Relaxed structures: Fm-3m PbTe(100) on P4/nmm BaHfN2(001)

4 cells of PbTe(100) on 5 of BaHfN2(001), with [01-1] along [120]; the film is strained by +0.2% and +0.2% in the plane and +0.2% along its normal. The learned potential PET-MAD placed the film on the substrate, for up to three pairs of terminations. DFT then relaxed up to 6 Å on each side of the interface, with the rest of the substrate held and the rest of the film rigid, and the same atoms of each slab alone.

The interface (30 Ba, 30 Hf, 60 N, 28 Pb and 28 Te atoms), relaxed in r2SCAN+rVV10:
176
Lattice="4.1228 8.2456 0 -8.2456 4.1228 0 0 0 60.48" pbc="T T F"
Ba 0.004 2.057 7.458
Ba -4.119 6.18 7.458
Ba 0.004 6.18 7.458
Ba -4.119 10.303 7.458
Ba 0.004 10.303 7.458
N -6.191 4.116 7.807
N -2.068 4.116 7.807
N 2.055 4.116 7.807
N -2.068 8.239 7.807
N 2.055 8.239 7.807
Hf -6.185 4.12 9.771
Hf -2.062 4.12 9.771
Hf 2.061 4.12 9.771
Hf -2.062 8.243 9.771
Hf 2.061 8.243 9.771
N -2.06 2.059 10.493
N -4.123 4.122 10.491
N 0 4.122 10.491
N -6.183 6.182 10.493
N -2.06 6.182 10.493
N 2.063 6.182 10.493
N -4.123 8.244 10.491
N 0 8.244 10.491
N 4.123 8.244 10.491
N -2.06 10.305 10.493
Hf -4.122 2.061 11.203
Hf 0.001 2.061 11.203
Hf -4.122 6.184 11.203
Hf 0.001 6.184 11.203
Hf -4.122 10.306 11.203
N -4.123 2.061 13.181
N 0 2.061 13.181
N -4.123 6.184 13.181
N 0 6.184 13.181
N -4.123 10.307 13.181
Ba -6.184 4.123 13.399
Ba -2.061 4.123 13.399
Ba 2.061 4.123 13.399
Ba -2.061 8.246 13.399
Ba 2.061 8.246 13.399
Ba -4.123 2.061 15.931
Ba 0 2.061 15.931
Ba -4.123 6.184 15.931
Ba 0 6.184 15.931
Ba -4.123 10.307 15.931
N -6.184 4.123 16.148
N -2.061 4.123 16.148
N 2.061 4.123 16.148
N -2.061 8.246 16.148
N 2.061 8.246 16.148
Hf -6.184 4.123 18.128
Hf -2.061 4.123 18.128
Hf 2.061 4.123 18.128
Hf -2.061 8.246 18.128
Hf 2.061 8.246 18.128
N 0 0 18.843
N -2.061 2.061 18.843
N -4.123 4.123 18.843
N 0 4.123 18.843
N -6.184 6.184 18.843
N -2.061 6.184 18.843
N 2.061 6.184 18.843
N -4.123 8.246 18.843
N 0 8.246 18.843
N -2.061 10.307 18.843
Hf -4.123 2.061 19.557
Hf 0 2.061 19.557
Hf -4.123 6.184 19.557
Hf 0 6.184 19.557
Hf -4.123 10.307 19.557
N -4.123 2.061 21.537
N 0 2.061 21.537
N -4.123 6.184 21.537
N 0 6.184 21.537
N -4.123 10.307 21.537
Ba -6.184 4.123 21.755
Ba -2.061 4.123 21.755
Ba 2.061 4.123 21.755
Ba -2.061 8.246 21.755
Ba 2.061 8.246 21.755
Ba -4.123 2.061 24.286
Ba 0 2.061 24.286
Ba -4.123 6.184 24.286
Ba 0 6.184 24.286
Ba -4.123 10.307 24.286
N -6.184 4.123 24.504
N -2.061 4.123 24.504
N 2.061 4.123 24.504
N -2.061 8.246 24.504
N 2.061 8.246 24.504
Hf -6.191 4.12 26.471
Hf -2.05 4.129 26.481
Hf 2.061 4.134 26.477
Hf -2.056 8.236 26.484
Hf 2.058 8.237 26.485
N -2.053 2.058 27.148
N -4.115 4.126 27.125
N -6.191 6.196 27.14
N 0.01 4.16 27.223
N -2.029 6.18 27.245
N 2.039 6.182 27.247
N -4.121 8.245 27.171
N 0.001 8.21 27.23
N 4.115 8.24 27.185
N -2.067 10.296 27.158
Hf -4.124 2.065 27.859
Hf 0.007 2.075 27.872
Hf -4.129 6.169 27.864
Hf -4.125 10.303 27.905
Hf 0.007 6.181 28.004
N 0.028 2.031 29.825
N -4.107 2.107 29.8
N -4.174 6.143 29.813
N -4.022 10.27 29.862
N -0.02 6.146 30.06
Ba -6.133 8.03 30.143
Ba -2.133 8.379 30.208
Ba 2.234 8.534 30.211
Ba -6.262 4.019 30.297
Ba -2.34 4.203 30.278
Pb 0.307 6.524 32.243
Te -0.461 10.161 33.334
Te -2.484 6.02 33.434
Te 3.766 8.11 33.476
Te 1.614 3.938 33.551
Pb -3.563 9.282 33.598
Pb -1.353 2.84 33.669
Pb -5.537 4.967 33.739
Pb -0.415 10.088 36.484
Pb -2.356 6.06 36.624
Te -3.51 9.116 36.644
Te -1.449 2.927 36.669
Pb 1.628 4.053 36.71
Te -5.541 4.992 36.735
Te 0.64 7.061 36.717
Pb 3.685 8.073 36.658
Pb -1.435 2.934 39.938
Te 1.657 3.965 39.938
Pb -5.558 4.995 39.938
Te -2.466 6.026 39.938
Pb 0.626 7.057 39.938
Te 3.719 8.088 39.938
Pb -3.496 9.118 39.938
Te -0.404 10.149 39.938
Te -1.435 2.934 43.199
Pb 1.657 3.965 43.199
Te -5.558 4.995 43.199
Pb -2.466 6.026 43.199
Te 0.626 7.057 43.199
Pb 3.719 8.088 43.199
Te -3.496 9.118 43.199
Pb -0.404 10.149 43.199
Pb -1.435 2.934 46.46
Te 1.657 3.965 46.46
Pb -5.558 4.995 46.46
Te -2.466 6.026 46.46
Pb 0.626 7.057 46.46
Te 3.719 8.088 46.46
Pb -3.496 9.118 46.46
Te -0.404 10.149 46.46
Te -1.436 2.922 49.752
Pb 1.66 3.959 49.849
Te -5.559 4.983 49.752
Pb -2.463 6.02 49.849
Te 0.625 7.045 49.752
Pb 3.721 8.082 49.849
Te -3.498 9.106 49.752
Pb -0.402 10.143 49.849
Pb -1.444 2.949 52.822
Pb -5.567 5.01 52.822
Pb 0.618 7.072 52.822
Pb -3.505 9.133 52.822
Te 1.65 3.958 52.97
Te -2.473 6.019 52.97
Te 3.711 8.081 52.97
Te -0.411 10.142 52.97

The strained slab of Fm-3m PbTe(100) alone (28 Pb and 28 Te atoms), relaxed in r2SCAN+rVV10:
56
Lattice="4.1228 8.2456 0 -8.2456 4.1228 0 0 0 33.6" pbc="T T F"
Te 1.68 3.94 7.044
Te -2.444 6.002 7.044
Te 3.741 8.063 7.044
Te -0.382 10.125 7.044
Pb -1.406 2.945 7.215
Pb -5.529 5.006 7.216
Pb 0.656 7.068 7.215
Pb -3.467 9.129 7.215
Pb 1.682 3.943 10.16
Pb -2.441 6.005 10.16
Pb 3.744 8.066 10.16
Pb -0.379 10.128 10.16
Te -1.412 2.905 10.265
Te -5.535 4.966 10.265
Te 0.649 7.027 10.265
Te -3.473 9.089 10.265
Pb -1.408 2.918 13.538
Te 1.684 3.949 13.538
Pb -5.531 4.979 13.538
Te -2.439 6.01 13.538
Pb 0.653 7.041 13.538
Te 3.745 8.071 13.538
Pb -3.47 9.102 13.538
Te -0.378 10.133 13.538
Te -1.408 2.918 16.798
Pb 1.684 3.949 16.798
Te -5.531 4.979 16.798
Pb -2.439 6.01 16.798
Te 0.653 7.041 16.798
Pb 3.745 8.071 16.798
Te -3.47 9.102 16.798
Pb -0.378 10.133 16.798
Pb -1.408 2.918 20.059
Te 1.684 3.949 20.059
Pb -5.531 4.979 20.059
Te -2.439 6.01 20.059
Pb 0.653 7.041 20.059
Te 3.745 8.071 20.059
Pb -3.47 9.102 20.059
Te -0.378 10.133 20.059
Te -1.41 2.906 23.351
Pb 1.686 3.943 23.448
Te -5.532 4.967 23.351
Pb -2.437 6.004 23.448
Te 0.652 7.029 23.351
Pb 3.748 8.066 23.448
Te -3.471 9.09 23.351
Pb -0.375 10.127 23.448
Pb -1.417 2.933 26.421
Pb -5.54 4.994 26.421
Pb 0.644 7.055 26.421
Pb -3.479 9.117 26.421
Te 1.677 3.942 26.569
Te -2.446 6.003 26.569
Te 3.738 8.065 26.569
Te -0.385 10.126 26.569
